Relaxed structures from a DFT study of these cases:
- an O vacancy with added 2 H near the interface of amorphous Al2O3 on amorphous InGaZn4O7
- an O vacancy near the interface of amorphous Al2O3 on amorphous InGaZn4O7

They can include metastable forms and reference structures, such as a clean host or a free molecule. Learned potentials proposed many of the starting structures, and made any amorphous part.

A periodic cell (Al52Ga11H2In11O154Zn44), relaxed in r2SCAN:
274
Lattice="11 0 0 0 11 0 0 0 25.5228" pbc="T T T"
Zn 3.558 4.377 0.042
Al 3.632 1.341 0.064
O 5.515 3.87 0.163
O 8.53 7.751 0.177
Zn 0.555 1.27 0.268
Zn 2.231 6.963 0.393
Zn 10.501 7.836 0.446
Zn 5.103 8.67 0.414
Ga 6.66 0.518 0.543
H 9.329 3.767 0.476
Al 10.832 4.399 0.543
In 7.5 5.841 0.589
O 6.995 9.736 0.597
O 3.216 8.835 0.783
Zn 8.674 2.441 1.3
O 3.028 5.609 1.422
O 6.037 7.216 1.463
O 3.947 1.889 1.717
O 10.46 1.563 1.88
O 0.929 7.589 2.043
O 6.933 1.456 2.111
O 7.643 4.196 2.066
In 7.788 8.46 2.135
In 5.692 3.237 2.293
O 0.058 4.457 2.301
Zn 4.484 6.529 2.4
O 8.881 6.678 2.601
Zn 2.387 8.909 2.632
Zn 1.471 5.741 2.674
Zn 10.756 10.906 2.828
O 9.571 9.394 2.962
Ga 3.082 0.955 3.083
O 1.712 10.682 3.052
Zn 0.361 2.724 3.273
O 4.826 4.89 3.365
Zn 10.507 7.68 3.498
In 8.962 4.859 3.645
O 3.817 7.925 3.629
O 6.984 9.607 3.651
Zn 6.372 0.665 3.839
O 4.465 10.998 3.816
O 2.2 2.405 3.888
O 5.529 2.529 4.395
Zn 5.296 8.981 4.441
O 1.998 5.484 4.533
Ga 8.683 10.028 4.612
O 10.18 3.368 4.748
In 3.439 3.84 4.738
O 10.322 0.175 4.819
O 0.941 8.365 4.819
Zn 5.741 5.763 4.851
O 9.974 6.297 5.106
Zn 2.643 7.326 5.103
O 7.573 5.033 5.271
Zn 1.04 10.31 5.26
O 7.704 0.454 5.359
O 6.371 7.399 5.57
Zn 4.347 0.546 5.694
In 0.387 4.822 5.782
O 8.939 8.65 5.811
Zn 9.461 1.595 5.921
Ga 8.143 6.872 5.932
O 4.685 4.664 6.135
O 2.493 0.252 6.181
In 6.49 3.257 6.192
O 5.093 9.774 6.211
In 10.776 7.935 6.587
O 1.864 3.583 6.671
O 3.297 7.745 6.855
Zn 6.682 10.809 6.912
O 5.437 1.474 7.046
Zn 1.564 1.65 7.026
O 8.232 2.478 7.157
Zn 5.394 8.168 7.254
O 0.802 9.52 7.407
Zn 2.877 9.62 7.402
O 0.612 6.172 7.458
O 10.749 1.498 7.596
O 8.753 6.894 7.751
Zn 4.717 5.121 8.014
O 6.288 4.047 8.23
Zn 2.383 6.801 8.236
O 6.787 9.618 8.427
Zn 9.741 2.877 8.549
Ga 2.009 3.841 8.533
O 5.62 6.771 8.546
Zn 4.272 1.192 8.573
Zn 0.079 10.84 8.618
Zn 7.023 2.346 8.789
O 2.603 2.126 8.897
Zn 7.333 5.636 8.86
O 3.885 10.309 8.928
Zn 10.271 5.734 8.951
O 3.143 5.131 9.146
In 8.376 8.511 9.17
O 8.826 4.479 9.347
O 0.427 4.01 9.421
O 9.551 10.149 9.682
O 5.718 1.396 9.936
O 2.372 7.741 9.859
O 8.59 2.047 10.07
Zn 5.719 10.231 10.068
O 1.19 10.973 10.239
O 10.44 7.164 10.252
O 7.544 7.079 10.434
Zn 5.541 7.288 10.403
In 2.867 9.616 10.687
Ga 8.585 0.376 10.813
In 2.158 1.704 10.976
Ga 8.441 3.686 11.101
Ga 1.085 7.276 11.054
Zn 3.475 5.117 11.225
O 6.618 3.912 11.336
O 4.783 8.85 11.253
O 7.21 10.343 11.328
Ga 5.428 2.481 11.382
Zn 0.422 4.405 11.378
Zn 10.813 10.002 11.4
O 3.726 3.196 11.536
Zn 8.992 6.951 11.743
O 3.494 0.321 11.811
O 9.62 4.946 11.84
O 4.945 6.146 11.943
O 1.708 5.78 12.042
O 1.203 8.822 12.044
O 9.793 0.428 12.184
O 0.735 2.666 12.156
O 9.402 8.65 12.65
Zn 6.478 5.309 12.757
O 8.454 2.643 12.87
Zn 4.734 7.846 12.98
Zn 7.743 9.581 13.017
O 5.645 1.619 13.114
Ga 10.186 1.993 13.128
Al 4.129 0.534 13.412
O 8.002 6.231 13.604
Zn 0.014 8.59 13.684
Zn 9.669 5.285 13.791
O 3.007 7.532 13.871
Zn 4.298 3.275 14.01
Al 2 6.074 14.012
Ga 7.109 2.427 14.098
Zn 1.575 2.681 14.139
O 6.335 8.318 14.101
O 2.712 4.43 14.216
O 0.217 6.671 14.217
O 3.2 1.665 14.286
O 6.171 4.073 14.311
O 4.223 9.982 14.326
O 0.205 1.245 14.412
O 10.519 3.72 14.375
O 7.2 10.632 14.596
O 1.235 9.622 14.833
Al 2.854 8.918 14.936
Al 7.566 7.31 14.96
Al 5.78 9.757 15.247
Al 0.36 10.994 15.55
O 7.788 1.888 15.747
O 9.036 7.819 15.834
O 9.704 10.418 15.943
Al 8.12 0.181 15.964
Al 5.876 4.768 16.034
O 4.335 5.695 15.995
O 1.814 6.008 15.984
Al 0.176 6.707 16.044
O 4.571 3.247 16.13
Al 10.742 3.763 16.096
Al 2.956 4.426 16.129
O 1.479 3.25 16.246
O 6.826 6.362 16.226
O 5.305 0.156 16.546
O 10.08 5.412 16.556
O 3.174 8.408 16.584
O 6.352 8.9 16.696
O 7.37 4.143 16.954
Al 9.719 8.962 16.957
O 0.891 0.522 17.061
Al 4.813 1.783 17.078
O 0.319 8.187 17.061
O 9.837 2.847 17.226
Al 3.481 6.489 17.388
Al 1.596 1.992 17.519
Al 7.941 2.529 17.511
Al 8.497 5.394 17.48
O 7.717 0.019 17.711
Al 6.384 7.466 17.79
Al 1.91 8.648 17.824
O 3.267 1.534 17.927
O 3.053 4.716 17.92
Al 6.057 10.253 17.975
O 6.141 2.325 18.181
O 4.992 6.558 18.423
O 7.76 6.624 18.547
O 2.396 7.187 18.621
O 9.457 9.431 18.654
O 2.211 10.03 18.832
O 1.07 2.932 18.915
O 9.136 4.58 19.042
O 8.762 1.903 19.088
Al 10.17 3.081 19.08
O 5.935 8.824 19.072
Al 8.916 0.14 19.225
Al 3.311 0.347 19.246
O 5.07 0.14 19.336
Al 2.481 4.174 19.471
Al 5.713 3.09 19.693
O 6.412 4.69 20.005
Al 9.982 8.497 20.043
O 3.915 3.087 20.099
O 1.102 5.282 20.057
Al 8.153 5.638 20.09
Al 5.151 5.926 20.066
O 0.705 8.402 20.128
O 10.659 0.237 20.263
Al 1.985 6.948 20.329
O 9.346 6.975 20.447
Al 1.17 10.125 20.414
O 7.737 10.801 20.545
O 3.529 5.573 20.632
Al 4.985 8.643 20.564
O 2.426 0.405 20.788
Al 6.088 0.338 20.878
O 10.498 3.029 20.926
O 3.251 8.336 20.985
O 5.907 2.076 21.135
O 5.8 7.158 21.181
Al 0.54 4.356 21.417
O 9.482 9.164 21.63
Al 10.732 1.428 21.652
O 5.277 9.968 21.669
Al 4.26 2.61 21.834
O 8.25 5.567 21.933
O 2.149 3.759 22.042
O 1.767 6.62 22.149
Al 8.985 7.313 22.163
Al 8.396 10.485 22.212
O 0.938 10.02 22.363
O 9.222 1.129 22.512
Al 3.242 5.334 22.505
Al 2.338 0.285 22.577
O 3.96 1.114 22.748
O 4.692 4.075 22.791
Al 2.892 8.059 22.757
O 1.067 1.588 22.913
O 10.704 4.797 22.938
O 6.821 0.331 22.97
O 7.592 7.912 23.018
O 4.146 6.839 23.15
Al 5.91 7.235 23.072
Al 8.895 4.63 23.205
O 10.387 7.472 23.286
Al 10.598 9.285 23.394
Al 5.053 10.557 23.396
Al 7.894 1.654 23.548
O 7.573 3.402 23.465
O 3.224 9.821 23.506
Al 0.746 6.297 23.688
Al 1.692 3.204 23.763
O 8.942 9.934 23.882
Al 5.993 4.216 23.996
O 2.238 5.065 24.097
O 5.734 8.876 24.107
O 6.387 5.899 24.218
O 1.871 7.824 24.264
Al 7.671 8.889 24.552
O 3.106 2.716 24.71
H 8.82 5.334 24.692
Al 2.103 9.555 25.036
O 5.06 0.409 25.101
O 0.521 3.095 25.129
O 0.273 9.526 25.111
O 8.027 1.435 25.259
O 0.182 6.005 25.437
O 2.189 0.308 25.52

A periodic cell (Al52Ga11H2In11O154Zn44), relaxed in r2SCAN:
274
Lattice="11 0 0 0 11 0 0 0 25.5228" pbc="T T T"
Al 3.636 1.326 0.049
Zn 3.684 4.386 0.01
O 5.65 3.889 0.119
O 8.568 7.798 0.199
Zn 0.59 1.363 0.312
H 9.427 3.333 0.325
Zn 2.225 6.938 0.395
Zn 10.515 7.824 0.416
Zn 5.106 8.621 0.394
Al 10.662 4.421 0.452
Ga 6.593 0.46 0.586
In 7.531 5.798 0.627
O 6.933 9.683 0.619
O 3.22 8.831 0.767
Zn 8.654 2.363 1.365
O 3.047 5.57 1.402
O 6.048 7.152 1.437
O 3.976 1.86 1.699
O 10.497 1.502 1.915
O 0.931 7.559 2.04
O 6.905 1.38 2.149
In 7.788 8.439 2.145
O 7.689 4.056 2.175
O 10.927 4.464 2.239
In 5.726 3.196 2.31
Zn 4.489 6.492 2.389
Zn 1.43 5.661 2.602
Zn 2.395 8.871 2.626
O 8.832 6.671 2.677
Zn 10.783 10.859 2.855
O 9.573 9.371 2.988
Ga 3.093 0.937 3.074
O 1.739 10.65 3.052
Zn 0.355 2.738 3.235
O 4.863 4.86 3.356
Zn 10.504 7.645 3.488
O 3.832 7.89 3.619
In 8.977 4.823 3.668
O 6.988 9.565 3.681
O 2.205 2.407 3.839
O 4.467 10.967 3.811
Zn 6.378 0.605 3.864
O 5.477 2.487 4.434
Zn 5.282 8.963 4.45
O 1.989 5.446 4.478
Ga 8.697 9.995 4.635
In 3.455 3.821 4.715
O 10.335 0.141 4.85
O 10.22 3.345 4.762
Zn 5.762 5.752 4.846
O 0.957 8.346 4.804
O 9.988 6.281 5.132
Zn 2.644 7.279 5.078
O 7.583 5.013 5.301
Zn 1.07 10.293 5.265
O 7.71 0.424 5.373
O 6.386 7.384 5.585
Zn 4.372 0.583 5.676
In 0.41 4.808 5.783
Zn 9.479 1.578 5.923
Ga 8.162 6.848 5.944
O 8.951 8.635 5.859
O 4.684 4.664 6.124
O 2.518 0.27 6.168
In 6.492 3.25 6.197
O 5.056 9.764 6.223
In 10.81 7.925 6.575
O 1.884 3.574 6.678
O 3.307 7.706 6.833
Zn 6.675 10.784 6.915
Zn 1.567 1.644 7.021
O 5.46 1.457 7.071
O 8.243 2.467 7.152
Zn 5.411 8.14 7.246
Zn 2.953 9.611 7.348
O 0.851 9.505 7.396
O 0.627 6.162 7.465
O 10.762 1.485 7.608
O 8.745 6.856 7.772
Zn 4.716 5.114 8.002
O 6.283 4.03 8.236
Zn 2.394 6.804 8.239
O 6.783 9.591 8.424
Zn 9.741 2.864 8.546
Ga 2.013 3.836 8.537
Zn 4.269 1.182 8.575
O 5.619 6.756 8.557
Zn 0.1 10.813 8.603
Zn 7.02 2.322 8.778
O 2.612 2.125 8.918
Zn 7.332 5.618 8.86
Zn 10.272 5.725 8.947
O 3.894 10.297 8.928
O 3.152 5.122 9.153
In 8.378 8.491 9.158
O 0.434 4.002 9.428
O 8.83 4.463 9.352
O 9.562 10.127 9.672
O 5.713 1.387 9.942
O 2.386 7.719 9.877
O 8.588 2.032 10.065
Zn 5.719 10.219 10.061
O 1.192 10.96 10.238
O 10.448 7.149 10.26
O 7.546 7.072 10.442
Zn 5.545 7.285 10.407
In 2.868 9.609 10.676
Ga 8.594 0.358 10.796
In 2.152 1.697 10.98
Ga 8.443 3.674 11.095
Ga 1.09 7.263 11.065
Zn 3.477 5.121 11.21
O 6.621 3.905 11.34
O 4.783 8.847 11.259
O 7.218 10.327 11.313
Ga 5.428 2.477 11.378
Zn 0.424 4.395 11.381
Zn 10.818 9.987 11.39
O 3.73 3.2 11.585
Zn 8.998 6.944 11.74
O 3.481 0.314 11.814
O 9.622 4.935 11.843
O 4.943 6.142 11.951
O 1.71 5.77 12.059
O 1.204 8.813 12.054
O 9.792 0.407 12.182
O 0.729 2.651 12.164
Zn 6.484 5.308 12.75
O 9.401 8.634 12.674
O 8.452 2.631 12.865
Zn 4.729 7.843 12.979
Zn 7.747 9.582 13.005
O 5.634 1.609 13.11
Ga 10.18 1.972 13.122
Al 4.116 0.537 13.412
O 8.006 6.221 13.608
Zn 0.021 8.597 13.693
Zn 9.68 5.281 13.787
O 3.007 7.529 13.884
Zn 4.262 3.287 13.963
Al 1.995 6.074 14.021
Ga 7.091 2.424 14.078
O 6.335 8.319 14.103
Zn 1.552 2.672 14.157
O 2.669 4.418 14.25
O 0.223 6.672 14.233
O 3.184 1.664 14.29
O 6.146 4.067 14.299
O 4.221 9.985 14.327
O 0.181 1.244 14.436
O 10.522 3.711 14.374
O 7.199 10.642 14.582
Al 7.576 7.314 14.948
Al 2.855 8.923 14.938
O 1.237 9.632 14.857
Al 5.783 9.765 15.234
Al 0.354 -0.001 15.578
O 7.78 1.894 15.723
Al 8.127 0.19 15.943
O 9.038 7.803 15.857
O 9.695 10.403 15.943
Al 5.854 4.76 16.016
O 4.323 5.692 15.989
O 1.818 6.024 16.02
O 4.537 3.247 16.119
Al 10.71 3.746 16.094
Al 2.941 4.41 16.146
Al 0.168 6.706 16.057
O 6.831 6.356 16.212
O 1.44 3.258 16.32
O 10.061 5.401 16.533
O 5.281 0.163 16.55
O 3.176 8.415 16.587
O 6.394 8.936 16.684
O 7.346 4.138 16.948
Al 9.712 8.962 16.977
O 0.837 0.542 17.104
Al 4.762 1.788 17.069
O 0.312 8.189 17.077
O 9.796 2.829 17.225
Al 8.453 5.43 17.413
Al 3.455 6.501 17.362
Al 7.893 2.509 17.492
Al 1.529 2.008 17.607
O 7.727 0.09 17.705
Al 6.372 7.498 17.762
Al 1.907 8.659 17.824
O 3.057 4.71 17.933
O 3.224 1.558 17.953
Al 6.066 10.29 17.972
O 6.111 2.323 18.153
O 4.983 6.585 18.392
O 7.758 6.665 18.505
O 2.391 7.196 18.62
O 9.461 9.469 18.671
O 2.212 10.04 18.832
O 0.957 2.909 19.045
Al 10.099 3.124 19.048
O 9.143 4.64 19.008
O 5.937 8.845 19.046
O 8.713 1.961 19.137
Al 8.921 0.184 19.232
Al 3.323 0.351 19.25
O 5.081 0.159 19.342
Al 2.572 4.232 19.524
Al 5.733 3.09 19.673
O 6.431 4.701 19.946
O 1.135 5.294 20.049
Al 8.137 5.698 20.022
Al 5.178 5.938 20.022
O 3.948 3.087 20.095
O 0.701 8.43 20.142
Al 9.97 8.544 20.082
O 10.671 0.327 20.241
Al 1.99 6.993 20.328
Al 1.166 10.165 20.411
O 9.282 7.041 20.46
Al 5.01 8.641 20.544
O 7.748 10.803 20.541
O 3.573 5.563 20.612
O 2.435 0.426 20.78
Al 6.102 0.346 20.899
O 3.278 8.329 20.968
O 5.95 2.093 21.119
O 5.85 7.153 21.138
O 10.283 3.157 21.161
Al 0.661 4.368 21.422
Al 10.749 1.406 21.698
O 9.557 9.243 21.653
O 5.292 9.953 21.655
Al 4.309 2.621 21.837
O 8.339 5.436 21.841
O 2.24 3.747 22.014
O 1.816 6.612 22.13
Al 9.019 7.157 22.214
Al 8.388 10.461 22.214
O 0.927 10.106 22.351
O 9.244 1.109 22.545
Al 9.168 4.081 22.474
Al 3.332 5.34 22.501
Al 2.358 0.312 22.573
O 3.994 1.112 22.718
O 4.796 4.082 22.772
Al 2.946 8.053 22.751
O 6.817 0.323 22.935
O 1.098 1.655 22.889
O 10.793 4.806 22.923
Al 5.971 7.227 23.045
O 7.654 7.897 22.983
O 4.21 6.843 23.116
O 10.434 7.463 23.253
O 7.75 3.338 23.356
Al 10.584 9.295 23.356
Al 5.063 10.533 23.386
O 3.236 9.82 23.477
Al 7.909 1.581 23.604
Al 0.803 6.309 23.679
Al 1.763 3.249 23.786
Al 6.166 4.223 23.934
O 8.921 9.944 23.893
O 2.329 5.069 24.061
O 6.501 5.903 24.146
O 5.771 8.852 24.077
O 1.927 7.811 24.242
Al 7.687 8.865 24.562
O 3.19 2.723 24.685
Al 2.105 9.55 25.016
O 5.036 0.363 25.083
O 0.607 3.167 25.143
O 0.286 9.49 25.062
O 7.931 1.38 25.297
H 8.976 5.18 25.33
O 0.262 6.013 25.412
O 2.173 0.324 25.47

A periodic cell (Al52Ga11H2In11O154Zn44), relaxed in r2SCAN:
274
Lattice="11 0 0 0 11 0 0 0 25.5228" pbc="T T T"
Zn 3.489 4.362 0.062
O 5.45 3.907 0.166
O 8.524 7.677 0.151
Al 10.748 4.5 0.441
Zn 5.058 8.669 0.376
H 10.366 0.305 0.479
Ga 6.58 0.475 0.527
Zn 2.162 6.994 0.47
Zn 10.467 7.822 0.48
O 7.039 9.725 0.554
In 7.417 5.863 0.76
O 3.17 8.882 0.771
O 2.925 5.577 1.449
Zn 8.482 2.284 1.526
O 5.928 7.256 1.455
O 3.816 1.835 1.578
O 7.682 4.074 1.985
O 6.694 1.394 2.105
O 0.86 7.585 2.093
In 7.763 8.503 2.134
O 10.814 4.503 2.206
Zn 10.644 10.97 2.163
In 5.593 3.222 2.259
Zn 4.379 6.548 2.404
O 9.966 1.738 2.482
O 8.596 6.611 2.55
Zn 2.341 8.962 2.615
Zn 1.331 5.687 2.671
O 9.582 9.451 2.886
O 1.561 10.755 2.876
Ga 2.981 1.004 2.994
O 4.818 4.912 3.317
Zn 0.26 2.719 3.405
In 8.955 4.837 3.633
Zn 10.512 7.808 3.576
O 3.763 7.976 3.607
O 6.958 9.664 3.616
O 4.3 0.027 3.802
O 2.143 2.462 3.833
Zn 6.228 0.659 3.869
O 5.421 2.567 4.362
Zn 5.309 8.954 4.419
O 1.966 5.523 4.502
Ga 8.701 10.163 4.555
In 3.407 3.858 4.736
Zn 5.75 5.762 4.81
O 10.178 3.493 4.879
O 0.959 8.486 4.857
Zn 1.009 10.475 4.911
O 10.252 0.196 4.965
O 9.96 6.397 4.983
Zn 2.619 7.373 5.101
O 7.613 0.524 5.311
O 7.566 5.042 5.251
O 6.346 7.418 5.518
Zn 4.213 0.502 5.699
O 8.918 8.709 5.71
In 0.378 4.928 5.812
Ga 8.138 6.936 5.857
Zn 9.425 1.624 5.964
O 4.668 4.709 6.103
O 2.344 0.213 6.15
In 6.439 3.255 6.177
O 5.088 9.793 6.156
In 10.739 8.088 6.593
O 1.859 3.608 6.654
O 3.27 7.77 6.858
Zn 6.638 10.862 6.874
O 5.333 1.497 6.985
Zn 1.508 1.673 7.005
O 8.177 2.482 7.172
Zn 5.33 8.21 7.232
O 0.57 6.269 7.433
Zn 2.732 9.63 7.418
O 10.727 1.536 7.663
O 8.736 6.965 7.692
O 0.786 9.377 7.752
Zn 4.701 5.181 7.98
O 6.263 4.085 8.207
Zn 2.326 6.862 8.255
O 6.758 9.702 8.415
Ga 2.011 3.852 8.519
O 5.628 6.82 8.515
Zn 4.244 1.2 8.556
Zn 9.723 2.926 8.559
Zn 0.056 10.89 8.67
Zn 7.01 2.402 8.806
Zn 7.33 5.679 8.805
O 2.576 2.135 8.896
Zn 10.269 5.786 8.94
O 3.843 10.316 8.89
O 3.137 5.154 9.118
In 8.336 8.569 9.121
O 8.815 4.529 9.334
O 0.429 4.071 9.404
O 9.512 10.179 9.715
O 5.697 1.432 9.912
O 2.465 7.687 9.938
O 8.582 2.09 10.088
Zn 5.708 10.276 10.072
O 1.178 0 10.292
O 10.475 7.167 10.274
O 7.554 7.127 10.402
Zn 5.54 7.319 10.381
In 2.857 9.634 10.67
Ga 8.569 0.416 10.836
In 2.167 1.726 10.984
Ga 8.44 3.725 11.104
Ga 1.112 7.278 11.08
Zn 3.483 5.155 11.187
O 4.791 8.883 11.238
O 6.617 3.929 11.341
Ga 5.423 2.5 11.376
Zn 0.427 4.427 11.364
Zn 10.79 9.998 11.412
O 7.174 10.418 11.365
O 3.727 3.228 11.536
Zn 9 6.975 11.711
O 3.53 0.343 11.783
O 9.626 4.97 11.838
O 4.959 6.17 11.925
O 1.722 5.778 12.073
O 1.207 8.835 12.052
O 9.782 0.44 12.206
O 0.733 2.688 12.155
O 9.408 8.658 12.657
Zn 6.479 5.33 12.761
O 8.47 2.679 12.888
Zn 4.736 7.871 12.956
Zn 7.746 9.589 13.006
O 5.652 1.642 13.115
Ga 10.194 2.007 13.127
Al 4.139 0.547 13.394
O 8.014 6.243 13.604
Zn 0.022 8.587 13.69
Zn 9.686 5.311 13.789
O 3.03 7.54 13.885
Zn 4.31 3.277 14.003
Al 2.029 6.078 14.016
Ga 7.12 2.436 14.102
Zn 1.58 2.709 14.129
O 6.338 8.321 14.089
O 2.734 4.436 14.243
O 3.196 1.673 14.261
O 6.183 4.082 14.315
O 0.254 6.682 14.259
O 4.231 9.997 14.31
O 0.203 1.283 14.434
O 10.557 3.762 14.382
O 7.212 10.626 14.6
O 1.243 9.639 14.819
Al 2.863 8.94 14.932
Al 7.572 7.322 14.957
Al 5.782 9.755 15.232
Al 0.378 0.009 15.542
O 7.798 1.88 15.754
O 9.018 7.849 15.853
Al 8.132 0.172 15.964
Al 5.902 4.763 16.034
O 4.365 5.686 16.017
O 1.871 6.016 16.027
O 9.727 10.434 15.953
O 4.591 3.23 16.136
Al 10.771 3.772 16.1
Al 2.992 4.408 16.147
Al 0.237 6.705 16.081
O 6.852 6.354 16.227
O 1.504 3.249 16.267
O 5.321 0.156 16.54
O 10.118 5.424 16.582
O 3.187 8.459 16.587
O 6.309 8.876 16.682
O 7.392 4.137 16.957
Al 9.745 8.973 16.958
O 0.938 0.498 17.059
Al 4.83 1.771 17.093
O 0.346 8.203 17.071
O 9.86 2.848 17.221
Al 3.483 6.48 17.389
Al 1.622 1.976 17.526
Al 7.963 2.526 17.505
Al 8.524 5.385 17.483
O 7.732 10.971 17.711
Al 6.408 7.449 17.779
Al 1.941 8.692 17.835
O 3.094 4.694 17.942
O 3.289 1.525 17.956
Al 6.062 10.227 17.952
O 6.17 2.304 18.195
O 5.002 6.571 18.437
O 7.761 6.584 18.558
O 2.399 7.2 18.607
O 9.508 9.424 18.668
O 1.091 2.9 18.938
O 2.223 10.045 18.904
O 9.16 4.557 19.046
O 8.792 1.872 19.07
Al 10.192 3.06 19.071
O 6.03 8.813 19.074
Al 8.937 0.112 19.221
O 5.081 0.109 19.327
Al 3.319 0.372 19.317
Al 2.534 4.141 19.494
Al 5.746 3.038 19.722
O 6.45 4.64 20.026
O 1.139 5.269 20.042
O 3.947 3.001 20.126
Al 8.177 5.606 20.097
Al 5.195 5.886 20.052
Al 10.029 8.483 20.052
O 0.752 8.396 20.202
O 10.682 0.227 20.298
Al 2.024 6.937 20.314
O 9.358 6.963 20.426
Al 5.082 8.584 20.546
Al 1.198 10.135 20.49
O 3.588 5.48 20.615
O 7.787 10.785 20.567
Al 6.123 0.284 20.825
O 2.453 0.406 20.894
O 10.486 3.021 20.929
O 3.367 8.232 20.952
O 5.941 2.005 21.16
O 5.897 7.094 21.166
Al 0.565 4.333 21.385
O 9.532 9.143 21.644
O 5.357 9.92 21.645
Al 10.707 1.423 21.66
Al 4.294 2.531 21.865
O 2.158 3.711 22.021
O 8.365 5.509 21.969
O 1.863 6.57 22.118
Al 9.042 7.261 22.146
Al 8.423 10.447 22.24
O 0.952 10.038 22.437
Al 3.295 5.242 22.481
O 9.225 1.109 22.56
Al 2.34 0.269 22.738
Al 3.054 7.944 22.724
O 3.988 1.076 22.829
O 4.736 4 22.812
O 6.857 0.251 23.046
O 0.97 1.61 22.991
O 10.78 4.732 22.956
O 7.658 7.893 22.985
O 4.276 6.691 23.136
Al 6.021 7.148 23.067
Al 8.979 4.514 23.223
O 10.456 7.397 23.223
Al 10.618 9.207 23.373
O 3.342 9.666 23.405
Al 5.092 10.466 23.372
O 7.603 3.359 23.459
Al 7.888 1.606 23.599
Al 0.853 6.307 23.663
Al 1.599 3.284 23.761
O 8.995 9.888 23.901
Al 6.033 4.181 24.023
O 2.244 5.043 24.067
O 5.785 8.776 24.1
O 6.633 5.817 24.226
O 2.029 7.713 24.223
Al 7.701 8.847 24.545
O 2.994 2.735 24.698
Al 2.145 9.443 24.895
O 2.185 0.256 24.968
O 5.008 0.296 25.089
Zn 0.386 1.134 25.119
O 0.353 3.117 25.119
H 9.146 4.686 25.053
O 0.345 9.301 25.05
O 7.927 1.506 25.326
Al 3.569 1.293 25.425
O 0.26 6.066 25.409
